Relaxed structures: I4/m Ti5Se4(110) on Im-3m Mo(110)

3 cells of Ti5Se4(110) on 10 of Mo(110), with [1-11] along [3-31]; the film is strained by +1.6% and −3.3% in the plane and +0.7% along its normal. The learned potential PET-MAD placed the film on the substrate, for up to three pairs of terminations. DFT then relaxed up to 6 Å on each side of the interface, with the rest of the substrate held and the rest of the film rigid, and the same atoms of each slab alone.

The interface (60 Mo, 24 Se and 30 Ti atoms), relaxed in r2SCAN+rVV10:
114
Lattice="-4.5449 5.142 0 -9.0899 -5.142 0 0 0 38.4" pbc="T T F"
Mo -8.182 -3.854 6.931
Mo -11.818 -1.283 6.931
Mo -9.091 -1.283 6.931
Mo -6.364 -1.283 6.931
Mo -3.637 -1.283 6.931
Mo -10 1.288 6.931
Mo -7.273 1.288 6.931
Mo -4.546 1.288 6.931
Mo -1.819 1.288 6.931
Mo -5.455 3.859 6.931
Mo -9.999 -2.571 9.052
Mo -7.272 -2.571 9.052
Mo -4.545 -2.571 9.052
Mo -10.908 0 9.052
Mo -8.181 0 9.052
Mo -5.454 0 9.052
Mo -2.727 0 9.052
Mo 0 0 9.052
Mo -6.363 2.571 9.052
Mo -3.636 2.571 9.052
Mo -8.181 -3.857 11.277
Mo -11.817 -1.286 11.277
Mo -9.09 -1.286 11.277
Mo -6.363 -1.286 11.277
Mo -3.636 -1.286 11.277
Mo -9.999 1.285 11.277
Mo -7.272 1.285 11.277
Mo -4.545 1.285 11.277
Mo -1.818 1.285 11.277
Mo -5.454 3.856 11.277
Mo -9.091 -5.13 13.498
Mo -9.996 -2.566 13.501
Mo -7.273 -2.57 13.515
Mo -4.553 -2.574 13.506
Mo -10.912 0.012 13.507
Mo -8.178 -0.01 13.507
Mo -5.452 -0.007 13.494
Mo -2.731 0 13.491
Mo -6.367 2.57 13.491
Mo -3.636 2.579 13.49
Mo -11.819 -1.269 15.717
Mo -9.107 -1.274 15.737
Mo -3.651 -1.277 15.719
Mo -7.266 1.28 15.695
Mo -4.538 1.267 15.685
Mo -1.841 1.3 15.72
Mo -5.448 3.894 15.683
Mo -8.191 -3.839 15.758
Mo -6.337 -1.321 15.772
Mo -9.984 1.289 15.765
Mo -6.375 2.627 17.73
Mo -7.236 -2.583 17.906
Mo -10.018 -2.515 17.906
Mo -5.418 -0.032 17.94
Mo -2.719 -0.004 17.878
Mo -8.13 0.051 17.869
Mo -3.717 2.532 17.862
Mo -4.581 5.12 17.88
Mo -10.985 0.012 17.953
Mo -9.015 2.51 18.056
Se -6.913 -0.821 20.141
Se -3.809 1.011 20.145
Ti -6.366 1.739 20.076
Ti -12.167 -1.55 20.174
Ti -9.357 0 20.202
Se -9.86 -2.608 20.412
Se -8.665 2.491 20.906
Se -5.535 4.179 20.906
Se -11.638 0.803 21.004
Ti -5.052 -0.521 22.028
Ti -8.032 -2.247 22.104
Ti -2.028 1.118 22.098
Ti -7.574 0.531 22.413
Ti -4.537 2.228 22.425
Ti -10.582 -1.167 22.494
Ti -7.069 3.301 22.822
Ti -13.123 -0.162 22.877
Ti -10.077 1.608 22.887
Se -9.551 -3.155 23.98
Se -6.504 -1.405 23.968
Se -3.511 0.269 23.966
Ti -8.865 -0.706 24.687
Se -11.293 0.106 24.726
Ti -5.844 1.002 24.675
Se -8.252 1.824 24.692
Ti -2.816 2.712 24.692
Se -5.238 3.517 24.688
Se -8.419 -1.585 27.053
Ti -10.831 -0.763 27.095
Se -5.389 0.129 27.053
Ti -7.801 0.951 27.095
Se -2.359 1.843 27.053
Ti -4.771 2.665 27.095
Se -13.188 -0.035 27.835
Se -10.158 1.679 27.835
Se -7.128 3.393 27.835
Ti -9.617 -3.05 28.883
Ti -6.587 -1.336 28.883
Ti -3.557 0.378 28.883
Ti -9.11 -0.286 29.283
Ti -6.08 1.428 29.283
Ti -3.05 3.142 29.283
Ti -11.645 0.789 29.767
Ti -8.616 2.503 29.767
Ti -5.585 4.217 29.767
Se -8.058 -2.246 30.818
Se -5.029 -0.532 30.818
Se -1.998 1.182 30.818
Ti -10.433 -1.508 31.276
Ti -7.403 0.206 31.276
Ti -4.373 1.92 31.276
Se -12.823 -0.733 31.567
Se -9.793 0.981 31.567
Se -6.763 2.695 31.567

The strained slab of I4/m Ti5Se4(110) alone (24 Se and 30 Ti atoms), relaxed in r2SCAN+rVV10:
54
Lattice="-4.5449 5.142 0 -9.0899 -5.142 0 0 0 25.6" pbc="T T F"
Se -9.952 -2.391 7.116
Se -6.922 -0.677 7.116
Se -3.892 1.037 7.116
Ti -9.318 0.095 7.382
Ti -6.288 1.809 7.382
Ti -3.259 3.523 7.382
Se -11.682 0.827 7.856
Se -8.652 2.541 7.856
Se -5.622 4.255 7.856
Ti -8.089 -2.213 8.92
Ti -5.059 -0.499 8.92
Ti -2.029 1.215 8.92
Ti -10.633 -1.124 9.393
Ti -7.604 0.59 9.393
Ti -4.574 2.304 9.393
Ti -13.162 -0.066 9.787
Ti -10.132 1.648 9.787
Ti -7.102 3.362 9.787
Se -9.58 -3.096 10.843
Se -6.55 -1.382 10.842
Se -3.52 0.332 10.843
Ti -8.898 -0.66 11.583
Se -11.318 0.156 11.628
Ti -5.868 1.054 11.583
Se -8.288 1.87 11.628
Ti -2.838 2.768 11.583
Se -5.258 3.584 11.628
Se -8.432 -1.554 13.956
Ti -10.845 -0.733 13.998
Se -5.403 0.16 13.956
Ti -7.815 0.981 13.998
Se -2.373 1.874 13.956
Ti -4.785 2.695 13.998
Se -13.201 -0.004 14.739
Se -10.172 1.71 14.739
Se -7.141 3.424 14.739
Ti -9.63 -3.02 15.787
Ti -6.6 -1.306 15.787
Ti -3.57 0.408 15.787
Ti -9.124 -0.256 16.186
Ti -6.094 1.458 16.186
Ti -3.064 3.172 16.186
Ti -11.659 0.819 16.671
Ti -8.629 2.533 16.671
Ti -5.599 4.247 16.671
Se -8.072 -2.216 17.721
Se -5.042 -0.502 17.721
Se -2.012 1.212 17.721
Ti -10.446 -1.477 18.179
Ti -7.416 0.237 18.179
Ti -4.386 1.951 18.179
Se -12.836 -0.703 18.47
Se -9.806 1.011 18.47
Se -6.777 2.725 18.47
